Relaxed structures from a DFT study of these cases:
- an O vacancy with 2 N in place of 2 O beside it near the interface of amorphous SiO2 on amorphous InGaZnO4 (model 2)
- an O vacancy near the interface of amorphous SiO2 on amorphous InGaZnO4 (model 2)

They can include metastable forms and reference structures, such as a clean host or a free molecule. Learned potentials proposed many of the starting structures, and made any amorphous part.

A periodic cell (Ga20In20N2O147Si35Zn20, charge +4), relaxed in r2SCAN:
244
Lattice="11 0 0 0 11 0 0 0 26.7144" pbc="T T T"
O 6.966 1.554 0.071
In 8.428 5.891 0.117
O 3.466 9.106 0.165
Zn 10.811 3.576 0.482
O 7.217 4.032 0.568
Zn 5.808 0.236 0.745
O 6.688 6.981 0.728
O 9.602 10.547 0.799
O 6.677 9.541 0.876
Ga 2.498 10.541 1.123
Zn 2.642 7.598 1.27
O 9.699 7.845 1.282
O 4.19 0.178 1.724
Zn 2.482 2.522 1.701
O 3.888 6.227 1.715
O 9.71 2.463 1.86
O 1.164 4.099 1.922
O 1.431 9.237 1.933
Zn 10.562 0.611 2.121
O 9.107 5.365 2.119
In 8.383 9.242 2.172
O 1.524 0.918 2.311
In 7.925 3.456 2.52
In 5.726 6.58 2.518
Zn 10.684 6.725 2.461
O 3.522 3.245 3.117
O 1.471 6.886 3.137
In 2.799 5.204 3.196
Ga 4.644 10.305 3.325
O 6.733 1.984 3.369
In 10.949 3.45 3.413
O 9.065 10.802 3.418
O 7.446 7.597 3.46
O 6.769 5.007 3.653
Ga 1.745 8.684 3.724
O 3.645 8.806 3.723
O 6.447 10.184 3.704
Ga 8.509 5.939 3.883
Zn 4.943 2.349 3.953
Zn 2.004 1.017 4.346
O 9.198 3.99 4.338
Ga 7.502 0.643 4.394
O 4.529 6.261 4.354
O 3.949 0.599 4.45
O 10.042 6.777 4.482
O 0.279 1.928 4.766
O 0.987 10.088 4.839
Zn 10.313 0.062 4.93
Zn 6.89 8.682 4.998
O 1.887 4.668 5.184
Ga 5.74 5.184 5.296
Ga 3.872 7.653 5.448
O 2.008 7.882 5.647
O 8.833 0.97 5.731
O 4.863 3.592 5.738
In 0.54 6.289 5.902
O 6.33 0.883 6.069
O 5.166 8.857 6.073
In 9.7 2.834 6.158
O 6.991 6.165 6.248
Ga 3.006 3.603 6.258
O 8.143 9.289 6.307
O 2.736 1.754 6.38
In 4.486 10.965 6.416
Ga 1.143 9.421 6.638
O 7.787 3.565 6.732
O 10.223 4.896 6.838
O 4.263 6.415 6.907
Zn 6.161 2.614 6.971
Ga 8.373 5.21 7.247
Zn 7.765 0.009 7.255
Zn 5.958 7.372 7.445
O 10.954 8.151 7.368
O 2.701 10.161 7.418
O 0.169 10.969 7.43
Ga 9.109 8.425 7.563
Ga 1.707 1.05 7.703
O 0.082 2.484 7.896
O 2.881 3.995 8.074
O 1.396 6.09 8.058
Zn 0.618 4.302 8.279
O 8.546 6.791 8.266
O 5.107 0.114 8.432
Ga 3.304 5.867 8.365
O 8.526 1.32 8.542
Ga 10.315 1.002 8.823
O 6.1 2.983 8.959
O 8.593 9.473 8.988
O 8.771 4.356 9.14
O 5.731 8.266 9.061
In 3.977 9.415 9.066
Ga 1.046 7.552 9.206
Ga 7.883 2.782 9.442
O 1.864 1.306 9.512
O 2.974 7.544 9.475
O 4.572 5.652 9.752
Ga 9.18 5.984 9.84
O 0.963 9.29 9.841
Zn 2.391 3.123 9.99
Ga 5.237 4.056 10.245
Zn 10.119 9.479 10.163
In 5.311 1.018 10.302
O 10.748 6.817 10.344
In 7.205 8.536 10.482
O 10.362 0.461 10.606
O 4.14 2.689 10.808
O 3.756 10.57 10.868
In 1.664 10.855 11.031
O 7.491 2.013 11.118
Ga 4.056 6.974 11.13
O 8.22 6.619 11.227
O 6.432 10.443 11.284
N 9.774 3.646 11.514
O 8.954 9.138 11.689
In 8.409 0.193 11.768
N 10.515 2.882 11.771
Ga 1.627 4.706 11.757
O 5.995 4.451 11.888
O 5.721 7.669 11.871
O 3.215 5.685 12.223
O 3.15 8.318 12.182
In 10.032 7.372 12.446
In 4.771 9.564 12.582
Zn 7.13 2.969 12.794
O 0.528 5.802 12.95
In 6.981 6.074 12.857
O 2.274 3.376 12.97
O 1.535 0.187 13.127
O 0.435 8.763 13.199
In 4.265 4.137 13.283
Zn 2.018 7.227 13.271
O 8.212 4.378 13.598
O 8.38 0.587 13.747
O 5.493 2.483 13.723
O 8.573 7.059 13.926
In 1.088 2.07 14.063
Si 0.872 10.003 14.125
O 5.017 10.848 14.082
O 5.356 5.847 14.221
O 10.258 2.897 14.307
Si 5.055 1.277 14.761
O 10.743 10.971 14.826
Si 9.085 3.81 14.859
Zn 0.756 5.177 14.977
Si 9.094 10.885 15.008
O 3.495 1.758 15.147
O 1.701 6.857 15.231
O 3.981 8.005 15.162
O 6.527 8 15.157
O 8.844 9.3 15.193
Si 8.139 7.872 15.272
O 1.875 9.497 15.285
Si 5.25 7.023 15.359
O 1.564 3.473 15.61
O 7.977 3.081 15.762
O 9.861 4.985 15.823
Si 2.51 8.109 15.886
O 6.028 1.347 16.068
O 4.067 4.122 16.116
Si 2.974 2.925 16.18
O 8.605 0.603 16.358
Si 7.512 1.769 16.6
O 8.488 7.037 16.607
O 5.215 6.361 16.823
Si 9.313 5.784 17.217
Si 4.743 4.925 17.384
O 2.64 8.123 17.473
O 2.805 2.233 17.584
O 5.968 4.101 17.947
O 8.464 4.747 18.079
O 10.493 6.353 18.146
O 7.603 2.186 18.158
O 0.545 1.038 18.41
O 3.629 5.045 18.529
Si 7.359 3.711 18.656
Si 1.801 2.023 18.814
Si 2.603 8.219 19.102
O 1.21 3.442 19.291
O 9.746 10.004 19.267
O 3.005 9.714 19.54
Si 10.728 0.268 19.595
O 1.133 7.764 19.579
Si 10.853 6.795 19.693
O 3.647 7.246 19.842
O 2.756 1.345 19.927
Si 3.786 5.657 20.04
O 7.293 3.821 20.254
O 9.82 1.347 20.416
O 9.69 7.66 20.424
Si 2.485 10.871 20.542
O 0.12 5.447 20.563
O 5.241 5.393 20.639
Si 9.214 9.195 20.612
O 0.885 10.725 20.608
Si 1.212 4.251 20.694
O 2.651 4.956 20.947
O 7.625 9.229 20.986
Si 6.362 4.517 21.386
O 0.963 3.127 21.847
Si 9.316 0.77 21.853
O 9.756 10.162 21.858
O 7.696 0.71 21.997
O 3.114 10.83 22.007
O 5.621 3.353 22.232
Si 7.151 10.173 22.245
O 7.215 5.481 22.336
O 5.556 10.041 22.336
O 10.019 1.676 22.994
Si 4.314 10.763 23.058
Si 0.448 2.42 23.197
O 8.688 7.469 23.345
O 9.554 5.062 23.427
Si 8.174 5.934 23.543
O 4.842 1.196 23.589
Si 5.196 2.759 23.642
O 7.755 9.831 23.73
O 1.369 1.333 24.034
O 3.835 3.473 24.228
O 0.453 3.584 24.316
O 0.869 6.131 24.306
Si 8.787 8.739 24.334
O 3.763 9.977 24.363
Si 10.726 4.999 24.501
O 6.382 3.044 24.738
O 3.156 7.401 24.843
O 10.255 9.212 24.758
O 7.534 5.727 24.991
Si 1.987 6.448 25.424
O 5.508 8.395 25.425
Si 3.924 8.732 25.36
Si 1.172 1.324 25.643
Si 3.388 3.615 25.758
O 8.12 8.293 25.793
O 2.643 5.029 25.988
O 10.22 5.012 26.074
O 10.729 1.864 26.182
O 2.335 2.407 26.318
O 1.453 10.88 26.332
Si 6.323 3.047 26.35
Si 6.673 8.309 26.498
O 1.254 7.24 26.649
Zn 8.945 1.151 26.679
O 4.708 3.268 26.708
In 10.92 9.015 26.671

A periodic cell (Ga20In20N2O147Si35Zn20, charge +3, net moment 1 μB), relaxed in r2SCAN:
244
Lattice="11 0 0 0 11 0 0 0 26.7144" pbc="T T T"
O 4.797 3.191 0.003
O 7.065 1.505 0.147
In 8.519 5.848 0.106
O 3.599 8.986 0.1
Zn 9.1 1.125 0.186
Zn 10.846 3.48 0.571
O 7.28 4.004 0.604
O 6.778 6.926 0.738
Zn 5.935 0.164 0.782
O 6.822 9.477 0.868
O 9.807 10.477 0.919
Ga 2.632 10.434 1.026
Zn 2.783 7.467 1.165
O 9.804 7.709 1.179
O 4.324 0.008 1.717
Zn 2.529 2.452 1.672
O 4.064 6.137 1.667
O 9.694 2.342 1.805
O 1.539 9.102 1.765
O 1.186 3.979 1.98
O 1.735 0.767 2.127
O 9.189 5.291 2.091
In 8.56 9.133 2.135
Zn 10.71 0.616 2.341
Zn 10.831 6.524 2.277
In 8.046 3.412 2.537
In 5.838 6.536 2.568
O 1.607 6.74 2.909
O 3.603 3.178 3.065
In 2.948 5.133 3.129
Ga 4.721 10.18 3.346
O 6.8 1.976 3.417
O 7.566 7.572 3.436
Ga 1.808 8.503 3.546
O 9.119 10.675 3.465
O 3.723 8.655 3.648
In 0.23 3.428 3.72
O 6.925 4.99 3.73
O 6.51 10.134 3.744
Ga 8.636 5.948 3.812
Zn 4.984 2.279 3.964
Zn 2.089 0.691 4.146
Ga 7.614 0.551 4.243
O 0.303 1.485 4.299
O 9.334 3.968 4.34
O 4.053 0.51 4.445
O 4.606 6.122 4.398
O 10.198 6.73 4.354
O 1.097 9.883 4.567
Zn 6.994 8.611 5.045
O 1.757 4.517 5.052
Zn 10.229 10.879 5.064
Ga 5.905 5.08 5.382
Ga 3.896 7.592 5.396
O 1.984 7.656 5.489
O 8.688 1.101 5.684
O 4.821 3.519 5.694
In 0.478 6.208 5.913
O 5.208 8.852 5.953
Ga 2.948 3.476 6.116
O 8.422 9.344 6.11
O 2.598 1.646 6.22
In 9.213 3.03 6.219
O 6.867 6.454 6.309
Ga 1.216 9.278 6.393
In 4.4 10.94 6.471
O 6.27 0.806 6.602
O 7.331 3.932 6.643
O 0.069 10.74 6.839
O 0.119 2.878 7.012
O 9.878 5.196 6.956
O 4.182 6.503 6.967
Ga 1.011 1.277 7.084
Zn 5.964 2.607 7.153
O 2.809 9.725 7.188
Zn 7.978 0.1 7.297
Ga 8.085 5.514 7.398
O 0.014 8.09 7.424
Zn 5.719 7.625 7.501
Ga 9.188 8.557 7.525
O 3.071 3.873 7.936
O 1.375 5.967 8.094
Zn 0.226 4.384 8.254
Ga 3.244 5.75 8.31
O 8.386 7.123 8.461
O 4.218 0.653 8.559
O 8.981 1.739 8.629
O 8.546 9.82 8.79
O 1.276 1.256 8.948
Zn 2.955 2.219 9.036
O 5.535 8.739 9.018
In 3.557 9.609 9.117
O 6.125 2.882 9.188
O 8.387 4.618 9.213
Ga 0.941 7.543 9.155
O 2.845 7.599 9.545
Ga 10.595 1.631 9.623
Ga 7.939 2.879 9.629
O 4.472 5.684 9.74
Ga 9.108 6.142 9.904
O 0.872 9.308 9.871
N 0.03 3.494 10.038
Zn 10.068 9.883 9.951
Ga 5.087 4.075 10.28
In 7.134 8.719 10.339
In 5.216 1.05 10.372
O 10.759 6.757 10.42
O 3.927 2.712 10.704
Ga 3.902 7.087 11.049
O 3.589 10.672 11.001
O 10.469 0.506 11.086
N 0.44 3.6 11.185
O 7.835 2.195 11.344
O 8.138 6.769 11.296
O 6.433 10.612 11.308
O 8.923 9.241 11.484
In 1.591 10.193 11.623
O 5.546 7.799 11.784
O 5.834 4.57 11.92
In 8.453 0.273 11.979
Ga 1.387 4.991 12.087
O 3.049 5.89 12.199
O 2.933 8.54 12.298
In 9.912 7.588 12.463
In 4.756 9.671 12.572
Zn 7.04 3.137 12.798
In 6.861 6.234 12.845
O 2.224 3.732 13.207
O 0.374 6.108 13.201
O 0.338 9.05 13.295
In 4.198 4.348 13.369
O 1.531 0.292 13.49
Zn 1.965 7.376 13.45
O 5.401 2.615 13.693
O 8.01 4.551 13.721
O 8.429 7.242 13.943
O 8.194 0.28 13.966
In 0.995 2.253 13.954
O 10.165 3.105 13.967
O 4.936 10.962 14.073
O 5.234 6.079 14.238
Si 0.749 10.166 14.434
Si 4.967 1.402 14.723
Si 9.035 3.874 14.79
O 10.586 0.077 15.093
O 3.419 1.883 15.102
Zn 0.737 5.256 15.158
O 3.908 8.231 15.247
O 6.467 8.136 15.327
Si 8.974 10.773 15.262
O 1.764 6.878 15.374
Si 5.151 7.205 15.434
Si 8.066 7.86 15.403
O 8.946 9.181 15.553
O 1.666 9.51 15.578
O 8.107 2.959 15.731
O 1.409 3.472 15.714
O 9.844 4.969 15.826
O 5.923 1.494 16.037
Si 2.473 8.176 16.054
Si 2.878 2.974 16.187
O 3.946 4.213 16.153
O 8.368 0.483 16.56
Si 7.415 1.78 16.612
O 8.322 6.863 16.645
O 5.011 6.483 16.856
Si 9.297 5.721 17.241
Si 4.672 5.007 17.405
O 2.822 2.217 17.569
O 2.678 8.112 17.621
O 6.026 4.319 17.853
O 8.566 4.637 18.139
O 10.49 6.367 18.11
O 7.423 2.227 18.157
O 0.589 0.985 18.43
Si 7.311 3.755 18.65
O 3.644 5.018 18.63
Si 1.837 1.987 18.811
Si 2.611 8.184 19.245
O 1.233 3.402 19.28
O 9.848 9.936 19.273
Si 10.771 0.238 19.628
Si 10.841 6.737 19.69
O 1.133 7.697 19.658
O 3.012 9.673 19.681
O 2.823 1.325 19.904
O 3.651 7.205 19.978
O 7.238 3.844 20.236
Si 3.768 5.611 20.153
O 9.803 1.291 20.408
O 9.67 7.594 20.407
O 0.072 5.362 20.52
Si 9.247 9.143 20.601
Si 2.527 10.9 20.612
Si 1.179 4.185 20.698
O 0.925 10.788 20.692
O 5.192 5.335 20.803
O 7.655 9.19 20.941
O 2.592 4.918 21.005
Si 6.385 4.478 21.454
O 0.934 3.037 21.816
O 9.784 10.104 21.848
Si 9.331 0.711 21.859
O 7.716 0.646 22
O 3.189 10.927 22.055
Si 7.186 10.101 22.231
O 5.756 3.245 22.282
O 7.285 5.446 22.346
O 5.59 9.974 22.284
O 10.038 1.603 22.999
Si 4.401 10.714 23.076
Si 0.475 2.333 23.196
O 8.801 7.407 23.338
O 9.624 4.986 23.438
Si 8.262 5.883 23.553
O 5.003 1.09 23.674
Si 5.335 2.663 23.701
O 7.798 9.733 23.697
O 1.418 1.255 23.995
O 3.959 3.381 24.226
O 0.514 3.497 24.302
O 0.961 6.018 24.259
Si 8.87 8.686 24.33
O 3.839 9.849 24.31
Si 10.8 4.91 24.515
O 6.509 2.974 24.79
O 3.285 7.274 24.773
O 10.323 9.189 24.756
O 7.609 5.679 24.989
Si 4.044 8.609 25.304
Si 2.093 6.345 25.361
O 5.634 8.313 25.386
Si 1.266 1.239 25.62
Si 3.49 3.522 25.752
O 8.208 8.226 25.775
O 2.741 4.937 25.957
O 10.309 4.921 26.086
O 10.855 1.79 26.198
O 1.595 10.768 26.214
O 2.445 2.314 26.271
Si 6.421 2.98 26.406
Si 6.771 8.244 26.498
O 1.365 7.149 26.566
In 0.065 8.985 26.661

A periodic cell (Ga20In20N2O147Si35Zn20, charge +2), relaxed in r2SCAN:
244
Lattice="11 0 0 0 11 0 0 0 26.7144" pbc="T T T"
O 4.768 3.206 0.025
In 0.026 9.032 0.043
In 8.435 5.801 0.113
O 3.555 9.057 0.089
Zn 9.059 1.157 0.211
O 7.018 1.491 0.155
O 7.254 3.984 0.627
Zn 10.785 3.516 0.667
O 6.72 6.912 0.744
Zn 5.919 0.147 0.827
O 6.834 9.476 0.909
Ga 2.605 10.489 1.05
O 9.778 10.542 1.009
Zn 2.775 7.537 1.218
O 9.799 7.809 1.312
O 4.302 0.025 1.746
Zn 2.44 2.542 1.716
O 4.056 6.222 1.738
O 9.598 2.358 1.783
O 1.55 9.146 1.827
O 1.701 0.823 2.111
O 1.106 4.04 2.081
O 9.162 5.328 2.11
Zn 10.828 6.537 2.295
In 8.543 9.234 2.264
Zn 10.641 0.73 2.415
In 8.036 3.429 2.615
In 5.851 6.583 2.618
O 3.591 3.263 3.041
O 1.591 6.782 2.97
In 2.974 5.215 3.229
Ga 4.699 10.219 3.381
O 6.753 2.035 3.5
O 7.579 7.598 3.487
Ga 1.775 8.543 3.62
O 9.057 10.781 3.617
O 3.694 8.704 3.708
O 6.491 10.16 3.74
O 6.931 5.025 3.75
In 0.316 3.571 3.943
Ga 8.654 5.965 3.861
Zn 4.922 2.347 3.979
Zn 2.054 0.704 4.105
O 0.335 1.569 4.266
O 3.973 0.568 4.442
O 9.351 4.001 4.409
O 10.215 6.725 4.436
Ga 7.5 0.632 4.45
O 4.651 6.181 4.453
O 1.067 9.951 4.63
Zn 6.976 8.65 5.068
Zn 10.283 0.068 5.155
O 1.847 4.613 5.17
Ga 5.951 5.094 5.422
Ga 3.887 7.643 5.435
O 1.978 7.745 5.54
O 8.766 1.205 5.815
O 4.765 3.588 5.751
In 0.468 6.309 6.041
O 5.2 8.895 5.999
O 6.33 0.811 6.185
O 8.385 9.332 6.188
O 6.912 6.525 6.321
In 9.286 3.127 6.378
Ga 2.933 3.526 6.364
In 4.37 0.016 6.461
O 2.723 1.677 6.496
Ga 1.251 9.415 6.471
O 7.32 4.02 6.562
O 0.328 3.053 6.914
O 0.178 10.915 6.946
Zn 6.046 2.573 6.953
O 4.158 6.547 6.991
O 9.828 5.228 7.08
Zn 7.935 0.066 7.231
O 2.841 9.786 7.299
Ga 1.1 1.427 7.374
Ga 8.035 5.604 7.495
Zn 5.759 7.597 7.473
O 0.052 8.237 7.476
Ga 9.223 8.618 7.614
O 1.346 6.121 8.106
O 2.938 4.003 8.178
Zn 0.322 4.426 8.332
Ga 3.217 5.881 8.377
O 4.923 0.208 8.476
O 9.14 2.148 8.578
O 8.593 7.173 8.624
O 8.613 9.995 8.777
O 6.08 2.825 8.913
O 5.713 8.417 9.127
In 3.891 9.49 9.082
O 1.139 1.675 9.218
Ga 0.969 7.691 9.212
O 7.799 4.833 9.256
Ga 7.842 2.997 9.498
O 2.886 7.642 9.604
O 4.523 5.724 9.726
Ga 10.525 2.298 9.949
Zn 2.498 2.865 9.946
O 0.862 9.462 9.912
Zn 10.159 10.313 9.908
Ga 9.293 5.804 9.98
Ga 5.303 4.139 10.07
N 10.488 4.231 10.158
In 5.355 1.065 10.287
In 7.388 8.571 10.289
O 10.977 6.81 10.549
O 4.247 2.769 10.735
O 3.738 10.624 10.923
O 10.201 0.901 11.113
O 7.476 2.118 11.13
Ga 4.011 7.01 11.108
O 6.496 10.491 11.22
O 8.351 6.702 11.305
O 9.064 9.315 11.407
Ga 0.644 4.953 11.542
In 1.852 10.001 11.62
N 1.575 3.31 11.706
O 5.993 4.608 11.767
O 5.692 7.729 11.809
In 8.348 0.283 11.941
O 3.074 5.805 12.176
O 3.115 8.443 12.316
In 9.97 7.649 12.411
In 4.949 9.616 12.508
Zn 7.083 3.159 12.699
O 2.606 3.064 12.775
In 6.963 6.22 12.814
In 4.266 4.277 13.043
O 0.285 5.956 13.078
O 0.475 8.925 13.225
Zn 2.067 7.09 13.31
O 1.548 0.205 13.355
In 0.872 2.184 13.547
O 5.505 2.633 13.682
O 8.075 4.529 13.654
O 8.154 0.173 13.933
O 8.496 7.275 13.921
O 10.034 2.898 13.951
O 5.036 10.962 13.954
O 5.3 5.956 14.171
Si 0.81 10.087 14.338
Si 5.048 1.382 14.655
Si 9.01 3.805 14.769
O 10.599 10.954 14.949
Zn 0.661 5.24 14.962
O 3.511 1.793 15.054
O 1.495 3.494 15.196
O 3.913 8.079 15.185
Si 8.995 10.726 15.213
O 1.688 6.845 15.258
O 6.464 8.04 15.283
Si 5.169 7.067 15.366
Si 8.069 7.825 15.387
O 1.733 9.482 15.505
O 8.893 9.166 15.631
O 8.013 3.006 15.734
O 9.858 4.872 15.808
O 5.981 1.382 15.996
Si 2.823 2.94 15.954
Si 2.464 8.094 15.953
O 3.89 4.155 16.125
O 8.507 0.547 16.497
Si 7.441 1.748 16.587
O 8.335 6.787 16.595
O 5.04 6.371 16.808
Si 9.286 5.643 17.214
O 2.451 2.256 17.326
Si 4.641 4.91 17.361
O 2.631 8.008 17.533
O 5.973 4.189 17.839
O 7.436 2.154 18.149
O 8.521 4.585 18.117
O 10.45 6.296 18.119
O 0.423 0.974 18.392
Si 7.279 3.683 18.633
O 3.631 4.956 18.604
Si 1.691 1.972 18.688
Si 2.575 8.13 19.154
O 1.155 3.368 19.28
O 9.775 9.909 19.31
Si 10.697 0.216 19.629
O 1.096 7.672 19.602
O 2.975 9.627 19.574
O 2.775 1.272 19.671
Si 10.816 6.7 19.684
O 3.61 7.165 19.914
Si 3.757 5.574 20.111
O 7.198 3.796 20.222
O 9.663 7.562 20.43
O 9.766 1.266 20.453
O 0.071 5.346 20.542
Si 2.514 10.886 20.476
O 0.914 10.776 20.627
Si 1.165 4.152 20.695
Si 9.232 9.107 20.652
O 5.184 5.338 20.78
O 2.593 4.868 20.974
O 7.649 9.147 21.019
Si 6.37 4.472 21.438
O 0.936 3.013 21.827
Si 9.33 0.682 21.91
O 9.794 10.076 21.885
O 3.217 10.956 21.909
O 7.716 0.614 22.064
O 5.721 3.273 22.302
O 7.301 5.436 22.31
O 5.58 9.968 22.313
Si 7.175 10.075 22.293
O 10.04 1.593 23.032
Si 4.35 10.725 23.023
Si 0.472 2.339 23.221
O 8.794 7.394 23.371
O 9.616 4.982 23.462
O 4.92 1.109 23.636
Si 8.244 5.867 23.552
Si 5.285 2.674 23.712
O 7.784 9.708 23.759
O 1.412 1.269 24.032
O 3.766 9.839 24.239
O 3.921 3.404 24.254
O 0.515 3.521 24.308
O 0.933 6.044 24.326
Si 8.858 8.657 24.386
Si 10.783 4.92 24.553
O 6.462 2.947 24.807
O 3.266 7.291 24.825
O 10.296 9.179 24.833
O 7.558 5.644 24.97
Si 4.011 8.656 25.305
Si 2.068 6.374 25.426
O 5.611 8.395 25.424
Si 1.227 1.273 25.659
Si 3.461 3.543 25.785
O 8.187 8.162 25.814
O 2.723 4.961 26.006
O 10.265 4.925 26.116
O 10.818 1.837 26.217
O 1.543 10.797 26.246
O 2.407 2.347 26.305
Si 6.385 2.968 26.428
Si 6.75 8.253 26.538
O 1.345 7.175 26.635

A periodic cell (Ga20In20N2O147Si35Zn20), relaxed in r2SCAN:
244
Lattice="11 0 0 0 11 0 0 0 26.7144" pbc="T T T"
In 0.069 8.996 0.046
O 7.023 1.404 0.124
In 8.422 5.729 0.055
O 3.595 9.04 0.147
Zn 9.074 1.107 0.215
O 7.286 3.907 0.537
Zn 10.759 3.487 0.675
O 6.748 6.867 0.721
Zn 5.944 0.11 0.932
O 6.882 9.441 0.902
O 9.821 10.5 0.962
Ga 2.61 10.503 1.107
Zn 2.765 7.546 1.253
O 9.836 7.761 1.294
O 4.058 6.214 1.705
O 4.304 0.018 1.802
O 9.56 2.333 1.761
Zn 2.389 2.548 1.762
O 1.521 9.159 1.821
O 1.038 4.044 2.104
O 9.117 5.288 2.064
O 1.698 0.826 2.169
In 8.595 9.175 2.237
Zn 10.824 6.463 2.296
Zn 10.633 0.717 2.441
In 7.982 3.413 2.584
In 5.829 6.609 2.602
O 1.596 6.81 2.922
O 3.595 3.293 3.006
In 2.944 5.231 3.208
O 6.692 1.991 3.402
O 7.57 7.598 3.451
Ga 4.651 10.241 3.469
O 9.028 10.795 3.482
Ga 1.708 8.558 3.631
O 6.859 5.042 3.702
O 3.621 8.735 3.712
Ga 8.613 5.946 3.82
O 6.451 10.167 3.781
Zn 4.901 2.368 4.021
In 0.213 3.574 3.978
Zn 1.997 0.778 4.253
O 0.231 1.57 4.274
Ga 7.495 0.62 4.362
O 9.23 4.014 4.389
O 4.569 6.237 4.431
O 10.227 6.63 4.367
O 3.951 0.598 4.512
O 0.986 9.973 4.623
O 1.758 4.659 5.091
Zn 6.99 8.632 5.112
Zn 10.11 10.928 5.161
Ga 5.863 5.168 5.392
Ga 3.821 7.697 5.444
O 1.897 7.763 5.533
O 8.675 1.244 5.665
O 4.731 3.609 5.654
O 5.151 8.981 5.946
O 8.595 9.356 5.904
In 0.39 6.324 6.098
Ga 2.906 3.595 6.176
O 2.483 1.783 6.308
O 6.766 6.687 6.266
O 6.246 0.957 6.428
In 9.07 3.198 6.373
In 4.394 0.023 6.531
O 7.15 4.202 6.519
Ga 1.179 9.463 6.466
O 0.094 3.178 6.94
O 0.068 10.95 6.936
O 4.087 6.642 7.006
O 9.703 5.393 7.102
Zn 6.012 2.744 7.203
Ga 0.874 1.551 7.264
O 2.793 9.823 7.252
Zn 7.975 0.507 7.411
Ga 7.891 5.722 7.44
Zn 5.601 7.775 7.54
O 10.98 8.287 7.468
Ga 9.125 8.766 7.504
O 3.074 4.052 7.95
O 1.246 6.049 8.146
O 8.518 2.24 8.221
Ga 3.139 5.912 8.376
Zn 0.046 4.457 8.503
O 8.184 7.431 8.461
O 4.293 0.734 8.567
O 8.553 10.113 8.659
Zn 3.144 2.344 8.899
O 1.341 1.688 9.049
O 5.469 8.948 8.995
O 5.921 3.05 9.096
O 7.961 4.928 9.234
Ga 0.881 7.773 9.194
In 3.464 9.771 9.238
O 2.764 7.7 9.522
Zn 10.192 10.311 9.741
Ga 8.55 3.16 9.798
O 4.411 5.838 9.766
Ga 8.966 6.339 9.845
O 0.985 9.613 9.919
O 10.543 7.118 10.245
In 5.51 1.255 10.254
N 10.377 3.83 10.28
Ga 5.189 4.284 10.262
In 7.121 8.822 10.251
Ga 0.362 2.186 10.558
O 9.987 0.969 10.675
O 3.974 2.844 10.669
Ga 3.775 7.143 11.124
O 3.76 10.885 11.055
O 7.511 2.322 11.185
O 6.459 10.669 11.221
O 8.006 6.967 11.271
O 8.943 9.469 11.269
O 5.481 7.88 11.725
In 8.361 0.446 11.832
In 1.723 10.457 11.811
N 1.501 1.634 11.97
O 5.775 4.677 11.95
Zn 10.668 4.767 11.96
O 2.862 5.99 12.206
O 2.898 8.643 12.228
Ga 3.265 2.402 12.284
In 9.675 7.912 12.423
In 4.765 9.717 12.538
Zn 6.744 3.213 12.791
In 6.709 6.306 12.806
O 10.896 6.353 12.9
O 5.093 2.006 13.07
Zn 1.577 7.297 13.062
O 0.303 9.178 13.229
O 2.671 3.495 13.592
O 10.326 3.513 13.57
O 8.383 0.334 13.825
O 7.877 4.486 13.774
O 8.152 7.363 13.925
In 0.896 2.118 13.977
O 2.036 10.948 13.952
In 3.423 5.29 14.076
O 5.331 10.642 14.223
O 5.199 6.446 14.351
Si 5.172 1.196 14.533
Si 0.86 10.038 14.532
Si 9.197 4.028 14.638
O 10.718 0.136 15.005
O 2.137 6.702 15.011
Si 9.109 10.776 15.119
O 3.829 1.599 15.325
O 6.379 1.833 15.427
Si 8.069 7.948 15.436
O 9.096 9.182 15.359
O 8.785 2.779 15.58
O 3.921 8.478 15.595
O 9.818 5.098 15.714
Si 5.17 7.454 15.654
O 6.514 8.324 15.716
O 1.409 2.703 15.833
O 1.289 9.08 15.752
Si 2.423 7.954 16.006
O 3.764 4.175 16.127
Si 2.962 2.661 16.162
Si 7.726 1.833 16.334
O 8.412 0.38 16.435
O 8.464 7.015 16.68
O 4.927 6.45 16.901
Si 9.364 5.751 17.132
Si 4.584 4.94 17.353
O 2.452 7.659 17.587
O 3.072 2.189 17.695
O 5.965 4.22 17.662
O 7.532 2.273 17.875
O 8.492 4.733 18.024
O 10.526 6.28 18.135
O 0.699 0.903 18.436
Si 7.291 3.758 18.455
O 3.68 4.908 18.672
Si 1.966 1.905 18.814
Si 2.541 8.017 19.158
O 1.324 3.295 19.317
O 9.872 9.87 19.272
O 2.947 9.557 19.431
Si 10.839 0.154 19.599
Si 10.832 6.632 19.7
O 1.114 7.606 19.78
O 3.644 7.149 19.948
O 2.875 1.185 19.955
O 7.138 3.762 20.055
Si 3.795 5.563 20.155
O 9.889 1.212 20.405
O 9.662 7.508 20.418
O 0.082 5.251 20.53
Si 2.555 10.704 20.513
Si 9.288 9.07 20.603
Si 1.229 4.111 20.704
O 0.958 10.63 20.663
O 5.227 5.357 20.826
O 2.626 4.876 21.03
O 7.701 9.137 20.972
Si 6.429 4.429 21.353
O 0.998 2.979 21.844
Si 9.408 0.642 21.856
O 9.834 10.03 21.855
O 3.232 10.552 21.945
O 7.79 0.588 22.013
O 7.44 5.342 22.196
O 5.787 3.251 22.25
Si 7.266 10.046 22.273
O 5.677 9.9 22.363
O 10.093 1.552 22.996
Si 4.404 10.62 23.029
Si 0.519 2.301 23.223
O 8.812 7.354 23.329
O 9.697 4.962 23.431
O 4.867 1.101 23.459
Si 8.303 5.81 23.484
Si 5.297 2.636 23.638
O 7.887 9.693 23.739
O 1.446 1.229 24.041
O 3.955 3.377 24.223
O 0.552 3.481 24.314
O 0.997 6.005 24.322
O 3.869 9.868 24.346
Si 8.915 8.598 24.366
Si 10.838 4.891 24.547
O 6.476 2.824 24.748
O 3.299 7.303 24.837
O 10.365 9.075 24.817
O 7.582 5.569 24.883
Si 2.121 6.356 25.43
O 5.648 8.35 25.439
Si 4.054 8.643 25.369
Si 1.26 1.256 25.671
Si 3.497 3.51 25.763
O 8.22 8.102 25.783
O 2.791 4.944 25.987
O 10.287 4.901 26.094
O 10.841 1.811 26.216
O 2.425 2.345 26.299
O 1.597 10.791 26.264
Si 6.408 2.874 26.372
Si 6.797 8.218 26.537
O 1.38 7.144 26.629
O 4.806 3.148 26.695
